Relaxed surfaces of Mn2C (Pnnm)

Miller indices refer to the conventional cell with roughly a = 4.4 Å, b = 4.7 Å, c = 2.8 Å. A slab's termination, or an adsorbate's site, needn't be the most stable one. Unless it was free, the lattice is the bulk crystal's, which may come from another functional.

A (101) slab (10 C and 20 Mn atoms, net moment 56.8 μB), relaxed in r2SCAN:
30
Lattice="4.7127 0 0 0 5.4538 0 0 0 25.5603" pbc="T T F"
Mn 3.162 2.573 7.356
Mn 3.907 5.3 7.356
C 0.126 1.572 7.788
C 2.23 4.299 7.788
Mn 1.555 0.491 8.555
Mn 0.801 3.218 8.555
Mn 3.906 1.422 9.666
Mn 3.163 4.149 9.666
C 2.366 0.378 10.34
C 4.703 3.105 10.34
Mn 1.512 2.03 10.991
Mn 0.845 4.757 10.991
Mn 3.217 0.334 12.097
Mn 3.852 3.061 12.097
C 2.356 1.963 12.78
C 0 4.69 12.78
Mn 0.861 0.865 13.463
Mn 1.496 3.592 13.463
Mn 3.201 1.897 14.569
Mn 3.868 4.624 14.569
C 0.01 0.822 15.22
C 2.346 3.549 15.22
Mn 0.807 2.504 15.894
Mn 1.55 5.231 15.894
Mn 3.911 0.709 17.005
Mn 3.158 3.436 17.005
C 4.586 2.354 17.772
C 2.483 5.081 17.772
Mn 1.551 1.354 18.204
Mn 0.806 4.081 18.204

A (120) slab (20 C and 40 Mn atoms, net moment 114.3 μB), relaxed in r2SCAN:
60
Lattice="2.92 0 0 0 20.6959 0 0 0 24.769" pbc="T T F"
C 1.46 1.038 7.494
Mn 1.46 9.517 7.921
Mn 0 4.43 8.041
Mn 0 14.857 8.006
Mn 1.46 19.937 7.983
C 0 8.21 8.122
C 0 18.649 8.144
Mn 0 1.705 8.306
Mn 0 11.98 8.251
Mn 1.46 7.003 8.563
Mn 1.46 17.422 8.568
C 1.46 5.126 9.2
C 1.46 15.53 9.18
Mn 1.46 13.65 9.968
Mn 1.46 3.306 10.07
Mn 0 8.647 10.125
Mn 0 19.017 10.171
C 0 2.004 10.288
C 0 12.343 10.265
Mn 0 5.633 10.446
Mn 0 16.006 10.431
Mn 1.46 11.033 10.474
Mn 1.46 0.692 10.605
C 1.46 9.201 11.315
C 1.46 19.55 11.396
Mn 1.46 7.358 12.116
Mn 1.46 17.703 12.14
Mn 0 2.395 12.239
Mn 0 12.752 12.177
C 0 6.055 12.384
C 0 16.403 12.384
Mn 0 9.715 12.53
Mn 1.46 15.104 12.629
Mn 0 20.055 12.592
Mn 1.46 4.753 12.653
C 1.46 13.257 13.373
C 1.46 2.91 13.454
Mn 1.46 11.419 14.164
Mn 1.46 1.078 14.295
Mn 0 6.478 14.323
Mn 0 16.801 14.338
C 0 10.107 14.481
C 0 20.464 14.504
Mn 0 3.464 14.644
Mn 0 13.79 14.598
Mn 1.46 8.805 14.699
Mn 1.46 19.157 14.801
C 1.46 6.985 15.569
C 1.46 17.277 15.589
Mn 1.46 5.108 16.206
Mn 1.46 15.385 16.201
Mn 0 0.13 16.518
Mn 0 10.406 16.463
C 0 3.901 16.647
C 0 14.158 16.625
Mn 0 7.681 16.728
Mn 1.46 2.594 16.848
Mn 1.46 12.87 16.786
Mn 0 17.95 16.763
C 1.46 11.073 17.275
